Relaxed structures from a DFT study of Au on Al's site in InAl7N8 (Cm)

They can include metastable forms and reference structures, such as a clean host or a free molecule. Learned potentials proposed many of the starting structures, and made any amorphous part.

A periodic cell (Al55AuIn8N64), relaxed in r2SCAN:
128
Lattice="-10.1702 -6.3149 -0.003 10.1702 -6.3149 0.003 0.0301 -6.3149 10.9582" pbc="T T T"
N -2.957 -9.489 0.008
Al -0.11 -9.434 0.017
In -10.117 -6.292 0.002
N -3.131 -6.339 0.013
In 0.003 -6.321 0.002
N 2.114 -6.288 0.009
Al 5.05 -6.346 0.044
N 7.003 -6.329 0.035
In -5.105 -3.213 0.029
N -2.985 -3.172 0.021
Al -0.015 -3.157 0.04
N 1.932 -3.171 0.026
Au 2.605 -10.963 0.912
Al -2.539 -11.07 0.963
N -0.656 -10.934 1.025
N -0.698 -7.984 1.04
Al -7.589 -7.929 0.951
Al -2.553 -7.904 0.973
Al 2.51 -7.87 0.959
Al 7.636 -7.9 0.961
N -5.719 -7.836 1.018
N 4.403 -7.818 1.021
N 4.424 -4.881 1.028
Al -2.538 -4.752 0.966
Al 2.546 -4.737 0.96
N -0.661 -4.62 1.018
N -0.65 -1.678 1.006
N -5.525 -5.013 1.083
N -3.18 -11.072 2.77
Al -0.013 -11.007 2.78
N -8.249 -7.894 2.752
Al -5.091 -7.886 2.768
N -3.187 -7.875 2.779
Al -0.019 -7.905 2.766
N 1.899 -7.899 2.777
Al 5.079 -7.886 2.761
N 6.995 -7.878 2.769
Al 10.172 -7.9 2.755
Al -5.045 -4.787 2.847
N -3.144 -4.76 2.791
Al 5.076 -4.764 2.766
Al -0.009 -4.715 2.76
N 1.908 -4.709 2.767
N 1.874 -10.98 3.01
N -0.73 -9.455 3.536
N 4.375 -6.325 3.527
N -0.694 -3.145 3.523
Al -7.576 -9.465 3.648
N -5.786 -6.339 3.562
Al -2.488 -12.631 3.656
N -0.569 -12.624 3.663
Al 2.503 -12.626 3.683
N -5.655 -9.483 3.672
Al -2.608 -9.471 3.663
N 4.534 -9.48 3.68
Al 7.591 -9.467 3.663
Al 2.613 -9.43 3.701
Al -2.48 -6.327 3.674
N -0.567 -6.308 3.678
Al 2.483 -6.306 3.655
In -5.059 -12.629 5.476
N -2.949 -12.629 5.486
Al -0.001 -12.627 5.516
N 1.946 -12.635 5.526
In -10.147 -9.472 5.478
N -8.036 -9.468 5.474
Al -5.094 -9.481 5.524
N -3.147 -9.476 5.514
In 0.037 -9.468 5.477
Al 5.09 -9.477 5.529
N 7.038 -9.477 5.513
N 2.143 -9.449 5.522
In -5.059 -6.337 5.516
N -2.952 -6.326 5.5
Al -0.006 -6.314 5.524
N 1.947 -6.308 5.507
Al -2.516 -14.208 6.431
Al 2.562 -14.21 6.434
Al -2.514 -11.051 6.435
Al 7.649 -11.06 6.443
Al -7.608 -11.041 6.422
Al 2.563 -11.044 6.44
Al -2.52 -7.902 6.449
Al 2.574 -7.886 6.433
N -0.644 -14.092 6.487
N -0.637 -11.16 6.492
N -5.729 -10.944 6.5
N 4.444 -10.942 6.499
N -5.732 -8.029 6.516
N 4.453 -8.007 6.492
N -0.645 -7.781 6.501
N -0.646 -4.849 6.494
N -3.157 -14.233 8.235
Al 0.003 -14.194 8.228
N 1.916 -14.179 8.218
N -8.253 -11.066 8.222
Al 0.011 -11.067 8.236
N 1.924 -11.067 8.246
N 6.997 -11.05 8.248
Al 10.168 -11.069 8.238
Al -5.067 -11.039 8.237
N -3.154 -11.037 8.244
Al 5.084 -11.05 8.241
Al 0.011 -7.874 8.24
N 1.925 -7.89 8.213
Al 5.108 -7.928 8.226
Al -5.084 -7.931 8.258
N -3.166 -7.922 8.258
Al -7.531 -12.643 9.039
N -0.684 -12.631 8.999
N -5.793 -9.496 9.03
N 4.398 -9.479 9.003
N -0.69 -6.314 9.016
Al -2.494 -15.799 9.12
N -0.597 -15.79 9.115
Al 2.472 -15.773 9.11
N -5.613 -12.647 9.12
Al -2.567 -12.639 9.122
Al 2.597 -12.632 9.135
Al 7.59 -12.639 9.145
Al -2.476 -9.481 9.143
Al 2.505 -9.471 9.129
N 4.522 -12.644 9.153
N -0.555 -9.471 9.151
N -7.988 -12.802 10.8
N 1.773 -15.56 10.854
Al -5.028 -12.739 10.954
In 5.129 -9.526 10.953

A periodic cell (Al55AuIn8N64, charge +2, atomic moments summing to 1.5 μB), relaxed in r2SCAN:
128
Lattice="-10.1702 -6.3149 -0.003 10.1702 -6.3149 0.003 0.0301 -6.3149 10.9582" pbc="T T T"
N -2.939 -9.484 0.006
Al -0.121 -9.437 0.011
N -3.158 -6.321 0.023
N 2.119 -6.301 0.004
Al 5.071 -6.318 0.037
N 7.029 -6.321 0.031
N -2.966 -3.169 0.013
Al -0.02 -3.17 0.035
N 1.929 -3.177 0.025
Al -2.537 -11.061 0.961
Au 2.483 -11.067 0.958
N -0.615 -10.938 1.02
Al -7.594 -7.98 0.985
N -0.675 -7.987 1.026
Al -2.546 -7.898 0.967
Al 7.631 -7.898 0.968
N -5.731 -7.81 1.011
Al 2.563 -7.829 0.982
N 4.433 -7.796 1.018
N -5.642 -4.908 1.02
N 4.436 -4.86 1.021
Al -2.529 -4.745 0.96
Al 2.557 -4.744 0.961
N -0.659 -4.627 1.018
N -0.654 -1.701 1.019
N -3.162 -11.074 2.763
Al 5.099 -11.08 2.837
Al -0.072 -11.032 2.801
N -8.258 -7.917 2.765
Al -5.084 -7.887 2.762
N -3.179 -7.878 2.767
Al -0.011 -7.908 2.762
N 1.911 -7.906 2.768
Al 5.091 -7.874 2.763
N 6.998 -7.881 2.767
N -3.177 -4.76 2.761
Al 5.087 -4.761 2.762
Al -0.005 -4.721 2.761
N 1.912 -4.72 2.763
Al -0.009 -1.603 2.765
N 1.858 -11.018 2.994
N -0.722 -9.46 3.532
N -5.794 -6.328 3.532
N 4.382 -6.321 3.525
N -0.708 -3.161 3.521
Al 2.507 -12.686 3.709
Al -2.5 -12.638 3.663
N -0.577 -12.64 3.671
Al -7.57 -9.489 3.661
N -5.65 -9.481 3.663
Al -2.61 -9.471 3.663
N 4.523 -9.472 3.669
Al 7.579 -9.471 3.662
Al 2.624 -9.405 3.708
Al -2.485 -6.327 3.661
N -0.568 -6.317 3.665
Al 2.494 -6.304 3.662
In -5.057 -12.633 5.476
N -2.949 -12.633 5.489
Al -0.013 -12.635 5.526
N 1.94 -12.638 5.527
N -8.035 -9.47 5.482
Al -5.085 -9.479 5.515
N -3.138 -9.477 5.51
In 0.019 -9.474 5.485
N 2.131 -9.471 5.507
Al 5.091 -9.479 5.53
N 7.033 -9.477 5.508
In -5.055 -6.325 5.492
N -2.949 -6.32 5.485
Al -0.006 -6.316 5.515
N 1.949 -6.316 5.508
In 0.023 -3.16 5.476
Al -2.519 -14.212 6.432
Al 2.571 -14.215 6.434
Al -2.516 -11.055 6.434
Al 2.569 -11.054 6.445
Al 7.654 -11.057 6.435
Al -7.602 -11.048 6.414
Al -2.519 -7.896 6.435
Al 2.569 -7.892 6.431
N -0.644 -14.101 6.491
N -0.638 -11.166 6.496
N -5.726 -10.943 6.491
N 4.445 -10.944 6.496
N -5.726 -8.017 6.495
N 4.443 -8.011 6.49
N -0.642 -7.781 6.493
N -0.64 -4.851 6.489
N -3.161 -14.23 8.24
Al 0.002 -14.188 8.228
N 1.919 -14.18 8.231
N -8.245 -11.067 8.23
Al 0.012 -11.071 8.236
N 1.927 -11.072 8.247
Al -5.061 -11.035 8.223
N -3.156 -11.035 8.244
Al 5.094 -11.044 8.237
N 7.007 -11.04 8.242
Al -5.071 -7.911 8.232
N -3.159 -7.919 8.245
Al 0.006 -7.883 8.23
N 1.923 -7.889 8.235
Al 5.104 -7.93 8.223
Al 0.004 -4.752 8.223
Al -7.529 -12.637 9.027
N -0.69 -12.632 9.003
N -5.776 -9.482 9.003
N 4.401 -9.479 9.005
N -0.69 -6.313 8.991
Al -2.485 -15.793 9.115
N -0.57 -15.789 9.124
Al 2.514 -15.774 9.06
N -5.629 -12.639 9.123
Al -2.572 -12.633 9.119
Al 2.616 -12.627 9.132
Al 7.583 -12.634 9.127
Al -2.468 -9.477 9.125
N -0.551 -9.472 9.148
Al 2.514 -9.483 9.131
N 4.536 -12.639 9.151
N -8.032 -12.806 10.846
N 1.861 -15.599 10.877
Al -5.047 -12.717 10.94
In -5.038 -9.458 10.936
In -0.001 -6.336 10.941
In 0.038 -12.626 10.956
In 5.144 -9.504 10.951

A periodic cell (Al55AuIn8N64, charge -1, atomic moments summing to 0.8 μB), relaxed in r2SCAN:
128
Lattice="-10.1702 -6.3149 -0.003 10.1702 -6.3149 0.003 0.0301 -6.3149 10.9582" pbc="T T T"
N -2.965 -9.485 0.006
Al -0.074 -9.434 0.022
Al -5.059 -6.391 0.002
In -10.108 -6.288 0.016
N -3.116 -6.349 0.004
In 0.009 -6.321 0.006
N 2.119 -6.27 0.008
Al 5.054 -6.33 0.041
N 7.005 -6.321 0.034
In -5.101 -3.179 0.006
N -2.967 -3.158 0.009
Al -0.02 -3.157 0.046
N 1.93 -3.186 0.03
Au 2.598 -10.913 0.868
Al -2.535 -11.062 0.96
N -0.663 -10.926 1.025
N -0.696 -7.987 1.038
Al -7.599 -7.934 0.959
Al -2.548 -7.903 0.967
Al 2.523 -7.863 0.951
Al 7.641 -7.899 0.957
N -5.72 -7.821 1.017
N 4.414 -7.791 1.018
N -5.446 -4.951 1.039
N 4.427 -4.866 1.027
Al -2.56 -4.748 0.96
Al 2.547 -4.733 0.961
N -0.671 -4.625 1.018
N -0.654 -1.68 1.014
N -3.184 -11.075 2.768
Al -0.009 -11.02 2.783
N -8.252 -7.909 2.765
Al -5.094 -7.878 2.763
N -3.187 -7.876 2.777
Al -0.014 -7.914 2.762
N 1.901 -7.901 2.774
Al 5.074 -7.889 2.756
N 6.991 -7.882 2.767
Al 10.17 -7.904 2.758
Al -5.052 -4.777 2.807
N -3.137 -4.762 2.8
Al 5.075 -4.762 2.765
Al -0.014 -4.719 2.758
N 1.907 -4.715 2.769
N 1.825 -11.017 3.047
N -0.74 -9.456 3.535
N -5.791 -6.329 3.543
N 4.374 -6.324 3.526
N -0.695 -3.152 3.53
Al -2.494 -12.638 3.656
N -0.59 -12.64 3.665
Al 2.488 -12.619 3.675
Al -7.578 -9.47 3.652
N -5.655 -9.481 3.671
Al -2.609 -9.473 3.661
Al 2.597 -9.471 3.671
N 4.528 -9.48 3.671
Al 7.59 -9.472 3.662
Al -2.478 -6.324 3.669
N -0.564 -6.315 3.678
Al 2.481 -6.315 3.654
In -5.062 -12.629 5.474
N -2.954 -12.629 5.488
Al 0.006 -12.628 5.508
N 1.952 -12.648 5.532
In -10.142 -9.473 5.481
N -8.031 -9.477 5.48
Al -5.092 -9.479 5.521
N -3.146 -9.476 5.514
In 0.046 -9.469 5.467
Al 5.082 -9.476 5.516
N 7.036 -9.476 5.514
N 2.151 -9.447 5.515
In -5.058 -6.328 5.49
N -2.948 -6.326 5.498
Al -0.002 -6.316 5.524
N 1.951 -6.309 5.509
Al -2.515 -14.208 6.431
Al 2.568 -14.21 6.43
Al -2.51 -11.053 6.436
Al 7.651 -11.06 6.442
Al -7.605 -11.047 6.435
Al 2.565 -11.047 6.43
Al -2.514 -7.901 6.446
Al 2.576 -7.89 6.434
N -0.643 -14.092 6.488
N -0.633 -11.159 6.488
N -5.725 -10.943 6.498
N 4.448 -10.943 6.494
N -5.723 -8.019 6.5
N 4.457 -8.008 6.49
N -0.64 -7.783 6.499
N -0.643 -4.85 6.497
N -3.157 -14.234 8.233
Al 0.016 -14.196 8.229
N 1.926 -14.173 8.203
N -8.249 -11.065 8.231
Al 0.019 -11.066 8.232
N 1.93 -11.065 8.24
Al 10.174 -11.07 8.246
Al -5.066 -11.036 8.239
N -3.147 -11.036 8.245
Al 5.085 -11.044 8.236
N 6.999 -11.047 8.247
Al -5.078 -7.92 8.243
Al 0.019 -7.87 8.241
N 1.93 -7.888 8.211
Al 5.104 -7.92 8.226
N -3.16 -7.916 8.252
N -0.674 -12.631 8.997
N -5.78 -9.48 9.003
N 4.397 -9.476 9
N -0.689 -6.314 9.02
Al -2.488 -15.796 9.124
N -0.593 -15.79 9.118
Al 2.487 -15.762 9.114
Al -7.537 -12.643 9.08
N -5.613 -12.643 9.12
Al -2.558 -12.642 9.123
Al 2.597 -12.631 9.134
N 4.526 -12.637 9.148
Al 7.598 -12.635 9.145
Al -2.467 -9.475 9.144
N -0.545 -9.471 9.147
Al 2.501 -9.469 9.133
N 1.791 -15.481 10.816
N -8.011 -12.855 10.823
In 5.124 -9.507 10.953

A periodic cell (Al55AuIn8N64, charge +1, atomic moments summing to 2.3 μB), relaxed in r2SCAN:
128
Lattice="-10.1702 -6.3149 -0.003 10.1702 -6.3149 0.003 0.0301 -6.3149 10.9582" pbc="T T T"
N -2.951 -9.475 0.007
Al -0.108 -9.442 0.014
N -3.135 -6.326 0.016
N 2.12 -6.289 0.004
Al 5.068 -6.315 0.035
N 7.021 -6.317 0.032
N -2.951 -3.155 0.006
Al -0.022 -3.161 0.037
N 1.931 -3.174 0.029
Al -2.543 -11.054 0.96
Au 2.523 -10.982 0.971
N -0.643 -10.93 1.022
Al -7.603 -7.955 0.976
N -0.673 -7.99 1.026
Al -2.542 -7.894 0.967
Al 7.64 -7.896 0.967
N -5.733 -7.793 1.011
Al 2.558 -7.828 0.971
N 4.429 -7.785 1.018
N -5.532 -4.882 1.006
N 4.433 -4.855 1.019
Al -2.534 -4.738 0.957
Al 2.554 -4.734 0.962
N -0.658 -4.622 1.018
N -0.655 -1.695 1.022
N -3.173 -11.071 2.766
Al 5.12 -11.072 2.811
Al -0.077 -11.035 2.794
N -8.257 -7.913 2.767
Al -5.088 -7.877 2.759
N -3.181 -7.872 2.769
Al -0.014 -7.906 2.763
N 1.909 -7.912 2.765
Al 5.086 -7.876 2.761
N 6.993 -7.881 2.768
Al 10.161 -7.915 2.766
N -3.154 -4.757 2.776
Al 5.079 -4.756 2.762
Al -0.006 -4.719 2.758
N 1.911 -4.718 2.766
N 1.829 -11.03 2.999
N -0.728 -9.457 3.534
N -5.794 -6.314 3.526
N 4.377 -6.32 3.525
N -0.7 -3.159 3.527
Al 2.503 -12.674 3.702
Al -2.504 -12.638 3.662
N -0.589 -12.643 3.672
Al -7.572 -9.481 3.657
N -5.652 -9.473 3.665
Al -2.612 -9.468 3.662
N 4.52 -9.475 3.668
Al 7.587 -9.469 3.663
Al 2.614 -9.428 3.699
Al -2.478 -6.321 3.662
N -0.563 -6.313 3.669
Al 2.488 -6.308 3.658
In -5.064 -12.629 5.477
N -2.957 -12.629 5.488
Al -0.017 -12.63 5.522
N 1.938 -12.637 5.526
In -10.149 -9.473 5.479
N -8.037 -9.473 5.481
Al -5.092 -9.474 5.517
N -3.145 -9.471 5.51
In 0.017 -9.467 5.483
N 2.13 -9.464 5.506
Al 5.087 -9.474 5.525
N 7.032 -9.473 5.509
In -5.054 -6.319 5.486
N -2.949 -6.318 5.488
Al -0.008 -6.313 5.518
N 1.945 -6.312 5.505
Al -2.523 -14.207 6.432
Al 2.565 -14.214 6.43
Al -2.521 -11.051 6.433
Al 7.651 -11.054 6.437
Al -7.605 -11.048 6.421
Al 2.563 -11.048 6.442
Al -2.519 -7.894 6.438
Al 2.567 -7.887 6.431
N -0.648 -14.096 6.491
N -0.643 -11.161 6.494
N -5.729 -10.939 6.494
N 4.44 -10.94 6.492
N -5.731 -8.009 6.494
N 4.442 -8.008 6.491
N -0.643 -7.776 6.496
N -0.643 -4.849 6.494
N -3.163 -14.227 8.238
Al 0.001 -14.185 8.228
N 1.918 -14.175 8.226
N -8.248 -11.065 8.235
Al 0.014 -11.067 8.234
N 1.927 -11.065 8.244
Al 10.17 -11.067 8.235
Al -5.061 -11.033 8.227
N -3.152 -11.031 8.244
Al 5.09 -11.036 8.233
N 7.003 -11.037 8.243
Al -5.072 -7.908 8.23
N -3.161 -7.913 8.246
Al 0.007 -7.875 8.235
N 1.924 -7.882 8.23
Al 5.1 -7.92 8.225
N -0.685 -12.628 9
N -5.778 -9.476 8.996
N 4.395 -9.472 9.004
N -0.696 -6.311 8.999
Al -2.491 -15.789 9.12
N -0.576 -15.785 9.126
Al 2.513 -15.768 9.064
Al -7.538 -12.637 9.06
N -5.63 -12.632 9.126
Al -2.568 -12.632 9.119
Al 2.609 -12.621 9.131
N 4.531 -12.632 9.145
Al 7.584 -12.63 9.131
Al -2.463 -9.472 9.129
N -0.547 -9.47 9.144
Al 2.505 -9.474 9.133
N 1.861 -15.58 10.864
N -8.059 -12.808 10.856
Al -5.032 -12.692 10.95
In -5.022 -9.44 10.929
In 0.036 -12.624 10.955
In 10.174 -12.633 10.958
In 5.133 -9.49 10.952

A periodic cell (Al55AuIn8N64), relaxed in r2SCAN:
128
Lattice="-10.1702 -6.3149 -0.003 10.1702 -6.3149 0.003 0.0301 -6.3149 10.9582" pbc="T T T"
N -2.95 -9.491 0.009
Al -0.044 -9.437 0.017
N -3.141 -6.338 0.014
In 0.01 -6.325 0.006
N 2.119 -6.293 0.013
Al 5.055 -6.341 0.042
N 7.013 -6.325 0.033
In -5.138 -3.205 0.019
N -3.003 -3.173 0.016
Al -0.019 -3.165 0.036
N 1.928 -3.182 0.025
Al -7.589 -7.949 0.943
Al -2.526 -11.069 0.961
N -0.629 -10.937 1.028
N -0.687 -7.997 1.035
Al -2.545 -7.905 0.967
Al 2.523 -7.887 0.952
Al 7.628 -7.906 0.956
N -5.722 -7.829 1.012
N 4.415 -7.807 1.023
N 4.43 -4.873 1.024
Al -2.546 -4.749 0.958
Al 2.551 -4.743 0.958
N -0.669 -4.624 1.014
N -0.654 -1.684 1.003
Au 2.463 -11.237 1.077
N -5.583 -4.979 1.057
N -8.254 -7.892 2.748
N -3.171 -11.071 2.766
Al 5.104 -11.092 2.828
Al -0.031 -10.999 2.805
Al -5.093 -7.88 2.763
N -3.188 -7.871 2.772
Al -0.013 -7.901 2.764
N 1.903 -7.896 2.777
Al 5.081 -7.881 2.759
N 6.997 -7.876 2.767
Al 10.166 -7.902 2.754
N -3.162 -4.758 2.78
Al 5.082 -4.759 2.762
Al -0.011 -4.713 2.755
N 1.908 -4.707 2.763
N 1.858 -10.959 3.071
N -0.738 -9.444 3.542
N 4.38 -6.319 3.526
N -0.702 -3.147 3.52
Al -7.577 -9.465 3.645
N -5.792 -6.332 3.555
Al 2.488 -6.302 3.65
Al -2.488 -12.633 3.657
N -0.571 -12.626 3.666
Al 2.498 -12.629 3.702
N -5.655 -9.478 3.665
Al -2.613 -9.464 3.662
N 4.53 -9.473 3.678
Al 7.583 -9.469 3.659
Al 2.615 -9.408 3.72
Al -2.485 -6.321 3.665
N -0.57 -6.305 3.672
In -5.056 -12.628 5.475
N -2.946 -12.629 5.486
Al 0.001 -12.626 5.522
N 1.947 -12.641 5.537
In -10.146 -9.468 5.472
N -8.034 -9.467 5.47
Al -5.093 -9.476 5.518
N -3.147 -9.474 5.511
In 0.036 -9.461 5.481
Al 5.09 -9.476 5.526
N 7.038 -9.475 5.511
N 2.141 -9.447 5.534
In -5.057 -6.331 5.507
N -2.951 -6.321 5.493
Al -0.007 -6.309 5.518
N 1.948 -6.306 5.501
Al -2.513 -14.209 6.433
Al 2.565 -14.214 6.438
Al 7.65 -11.057 6.441
Al -7.603 -11.039 6.415
Al -2.513 -11.05 6.434
Al 2.564 -11.045 6.444
Al -2.523 -7.898 6.443
Al 2.575 -7.884 6.431
N -0.642 -14.092 6.489
N -0.636 -11.156 6.492
N -5.726 -10.941 6.491
N 4.445 -10.941 6.497
N -5.729 -8.023 6.507
N 4.454 -8.006 6.49
N -0.648 -7.774 6.495
N -0.644 -4.844 6.49
N -3.154 -14.236 8.238
Al 0.012 -14.195 8.232
N 1.923 -14.181 8.219
N -8.248 -11.064 8.212
Al 0.011 -11.069 8.238
N 1.924 -11.069 8.248
Al 10.176 -11.065 8.232
Al -5.064 -11.036 8.229
N -3.152 -11.038 8.241
Al 5.087 -11.047 8.239
N 7.001 -11.044 8.246
Al -5.083 -7.927 8.25
Al 0.008 -7.878 8.232
N 1.921 -7.897 8.204
Al 5.112 -7.927 8.223
N -3.165 -7.919 8.252
Al -7.527 -12.646 9.002
N -0.684 -12.633 9.003
N -5.784 -9.493 9.013
N 4.398 -9.477 9.002
N -0.692 -6.312 9.002
Al -2.479 -15.798 9.124
N -0.581 -15.792 9.122
Al 2.484 -15.775 9.121
N -5.613 -12.644 9.111
Al -2.567 -12.639 9.122
Al 2.599 -12.635 9.139
Al 7.587 -12.636 9.138
Al -2.484 -9.48 9.143
N -0.56 -9.471 9.149
Al 2.505 -9.473 9.129
N 4.526 -12.641 9.151
N -7.989 -12.843 10.751
N 1.841 -15.59 10.867
In -10.106 -12.627 10.94
In 5.138 -9.519 10.95
Al -5.043 -12.72 10.951

A periodic cell (Al55AuIn8N64, charge -2), relaxed in r2SCAN:
128
Lattice="-10.1702 -6.3149 -0.003 10.1702 -6.3149 0.003 0.0301 -6.3149 10.9582" pbc="T T T"
N -2.981 -9.492 0.006
Al -0.045 -9.448 0.032
Al -5.059 -6.372 0.004
In -10.091 -6.282 0.024
In -0.016 -6.312 0.019
N 2.104 -6.279 0.013
Al 5.049 -6.313 0.043
N 6.996 -6.314 0.034
N 1.911 -3.197 0.035
Al -0.051 -3.161 0.054
Al -7.623 -7.911 0.949
Al -2.541 -11.061 0.958
N -0.679 -10.927 1.027
Au 2.686 -10.833 1.045
N -0.688 -8.001 1.042
Al -2.542 -7.913 0.96
Al 2.526 -7.889 0.951
Al 7.634 -7.899 0.954
N -5.736 -7.807 1.014
N 4.415 -7.759 1.023
N -5.228 -4.91 1.018
N 4.416 -4.851 1.026
Al -2.667 -4.75 0.963
Al 2.531 -4.737 0.961
N -0.726 -4.625 1.022
N -0.666 -1.675 1.021
N -3.193 -11.075 2.77
Al -0.032 -11.03 2.783
N -8.262 -7.918 2.771
Al -5.103 -7.866 2.754
N -3.193 -7.875 2.775
Al -0.016 -7.921 2.767
N 1.892 -7.899 2.779
Al 5.068 -7.887 2.757
N 6.984 -7.884 2.772
Al 10.161 -7.903 2.759
Al -5.045 -4.762 2.793
N -3.119 -4.763 2.849
Al 5.067 -4.758 2.762
Al -0.039 -4.719 2.751
N 1.89 -4.718 2.772
N 1.768 -11.035 3.11
N -0.754 -9.459 3.538
N -5.799 -6.317 3.536
N 4.367 -6.318 3.528
N -0.694 -3.148 3.537
Al 2.598 -9.484 3.647
Al -2.505 -12.642 3.659
N -0.612 -12.65 3.673
Al 2.478 -12.624 3.669
Al -7.589 -9.473 3.653
N -5.662 -9.476 3.668
Al -2.618 -9.47 3.661
N 4.533 -9.472 3.685
Al 7.591 -9.473 3.672
Al -2.475 -6.326 3.677
N -0.563 -6.322 3.684
Al 2.472 -6.316 3.654
N 1.95 -12.658 5.538
N -2.961 -12.631 5.494
Al 0.004 -12.633 5.507
In -10.143 -9.474 5.486
N -8.031 -9.48 5.486
Al -5.099 -9.476 5.518
N -3.153 -9.479 5.514
In 0.056 -9.478 5.459
Al 5.08 -9.475 5.521
N 7.036 -9.475 5.524
N 2.158 -9.449 5.512
In -5.061 -6.32 5.477
N -2.949 -6.331 5.507
Al -0.001 -6.325 5.527
N 1.95 -6.309 5.512
In 5.102 -6.315 5.479
Al -2.519 -14.21 6.437
Al 2.567 -14.211 6.435
Al -7.606 -11.051 6.441
Al -2.512 -11.053 6.436
Al 2.562 -11.051 6.429
Al 7.649 -11.061 6.447
Al -2.514 -7.905 6.447
Al 2.573 -7.895 6.439
N -0.647 -14.094 6.493
N -0.635 -11.163 6.487
N -5.726 -10.942 6.496
N 4.446 -10.943 6.497
N -5.723 -8.01 6.492
N 4.455 -8.007 6.494
N -0.639 -7.795 6.5
N -0.644 -4.856 6.498
N -3.162 -14.237 8.234
Al 0.016 -14.2 8.235
N 1.923 -14.181 8.203
Al 5.09 -14.228 8.239
N -8.253 -11.068 8.231
Al 0.019 -11.069 8.233
N 1.928 -11.067 8.24
Al -5.068 -11.038 8.241
N -3.148 -11.04 8.243
Al 5.079 -11.041 8.241
N 6.993 -11.046 8.249
N -3.164 -7.913 8.246
Al 0.017 -7.872 8.247
N 1.925 -7.889 8.209
Al 5.097 -7.916 8.232
Al 10.171 -11.076 8.251
N -0.671 -12.634 8.994
N -5.783 -9.474 8.979
N 4.386 -9.474 9.001
N -0.698 -6.316 9.021
Al -2.49 -15.797 9.131
N -0.595 -15.794 9.121
Al 2.49 -15.77 9.12
Al -7.551 -12.644 9.114
N -5.619 -12.641 9.119
Al -2.554 -12.65 9.124
Al 2.586 -12.637 9.141
N 4.517 -12.634 9.148
Al 7.594 -12.636 9.15
Al -2.473 -9.472 9.145
N -0.55 -9.476 9.141
Al 2.487 -9.466 9.142
N 1.806 -15.488 10.806
N -8.029 -12.845 10.835
N -3.07 -12.703 10.943
N -2.94 -9.448 10.949
In 5.072 -15.777 10.953
In 5.111 -9.489 10.957

A periodic cell (Al55AuIn8N64, charge -2), relaxed in r2SCAN:
128
Lattice="-10.1702 -6.3149 -0.003 10.1702 -6.3149 0.003 0.0301 -6.3149 10.9582" pbc="T T T"
In 0.08 -12.596 0.029
N -2.977 -9.493 0.007
Al -0.059 -9.446 0.029
Al -5.064 -6.376 0.004
In -0.019 -6.311 0.022
N 2.1 -6.275 0.015
Al 5.049 -6.315 0.044
N 6.996 -6.313 0.034
N 1.907 -3.197 0.039
Al -0.054 -3.162 0.056
Al -2.542 -11.062 0.961
N -0.679 -10.927 1.028
Au 2.689 -10.805 0.958
N -0.692 -7.999 1.042
Al -7.621 -7.919 0.95
Al -2.545 -7.913 0.963
Al 2.522 -7.883 0.953
Al 7.631 -7.899 0.955
N -5.735 -7.811 1.016
N 4.413 -7.76 1.023
N -5.208 -4.915 1.026
N 4.415 -4.852 1.027
Al -2.69 -4.752 0.963
Al 2.531 -4.737 0.964
N -0.734 -4.622 1.024
N -0.666 -1.673 1.021
N -3.194 -11.074 2.772
Al -0.022 -11.031 2.784
N -8.264 -7.918 2.772
Al -5.103 -7.868 2.757
N -3.193 -7.874 2.777
Al -0.018 -7.92 2.766
N 1.891 -7.901 2.779
Al 5.066 -7.887 2.758
N 6.982 -7.885 2.772
Al 10.16 -7.903 2.76
Al -5.044 -4.764 2.801
Al 5.065 -4.758 2.763
Al -0.043 -4.719 2.75
N 1.888 -4.719 2.772
N -3.122 -4.763 2.856
N 1.785 -11.04 3.079
N -0.749 -9.461 3.54
N -5.799 -6.319 3.539
N 4.365 -6.319 3.529
N -0.696 -3.148 3.537
Al 2.59 -9.49 3.646
Al -2.505 -12.641 3.657
N -0.608 -12.649 3.677
Al 2.478 -12.624 3.671
Al -7.59 -9.474 3.652
N -5.664 -9.477 3.669
Al -2.617 -9.471 3.66
N 4.525 -9.473 3.684
Al 7.591 -9.471 3.675
Al -2.475 -6.326 3.68
N -0.564 -6.322 3.685
Al 2.47 -6.316 3.655
N 1.945 -12.653 5.537
N -2.96 -12.633 5.492
Al -0.001 -12.633 5.512
In -10.144 -9.476 5.486
N -8.034 -9.478 5.486
Al -5.1 -9.476 5.518
N -3.152 -9.478 5.516
In 0.049 -9.477 5.465
N 2.152 -9.453 5.51
Al 5.076 -9.473 5.522
N 7.032 -9.475 5.526
In -5.062 -6.32 5.482
N -2.95 -6.329 5.508
Al -0.004 -6.324 5.527
N 1.946 -6.312 5.511
In 5.102 -6.316 5.478
Al -2.522 -14.212 6.438
Al 2.567 -14.21 6.433
Al -7.609 -11.051 6.437
Al -2.516 -11.055 6.437
Al 7.645 -11.06 6.449
Al 2.557 -11.05 6.433
Al -2.517 -7.903 6.449
Al 2.569 -7.895 6.438
N -0.649 -14.096 6.494
N -0.639 -11.163 6.492
N -5.729 -10.942 6.496
N 4.441 -10.942 6.499
N -5.723 -8.01 6.494
N 4.45 -8.006 6.495
N -0.642 -7.792 6.502
N -0.648 -4.856 6.498
N -3.165 -14.237 8.235
Al 0.014 -14.199 8.236
N 1.922 -14.177 8.201
Al 5.091 -14.225 8.241
N -8.256 -11.07 8.229
Al 0.013 -11.069 8.237
N 1.923 -11.065 8.244
Al -5.071 -11.037 8.24
N -3.152 -11.04 8.244
Al 5.076 -11.04 8.243
N -3.163 -7.913 8.248
Al 0.014 -7.872 8.249
N 1.921 -7.89 8.21
Al 5.094 -7.917 8.233
Al 10.169 -11.076 8.25
N 6.99 -11.046 8.25
N -0.673 -12.635 8.998
N -5.783 -9.47 8.976
N 4.382 -9.473 9.005
N -0.699 -6.316 9.024
Al -2.494 -15.797 9.13
N -0.599 -15.794 9.118
Al 2.489 -15.77 9.114
Al -7.555 -12.645 9.119
N -5.624 -12.64 9.117
Al -2.558 -12.649 9.124
Al 2.582 -12.635 9.144
N 4.513 -12.633 9.149
Al -2.478 -9.474 9.148
N -0.556 -9.475 9.144
Al 2.484 -9.465 9.146
Al 7.592 -12.635 9.15
N 1.79 -15.466 10.793
N -8.029 -12.85 10.842
N -3.074 -12.707 10.942
In 5.058 -15.781 10.955
In 5.115 -9.492 10.957
N -2.95 -9.446 10.952
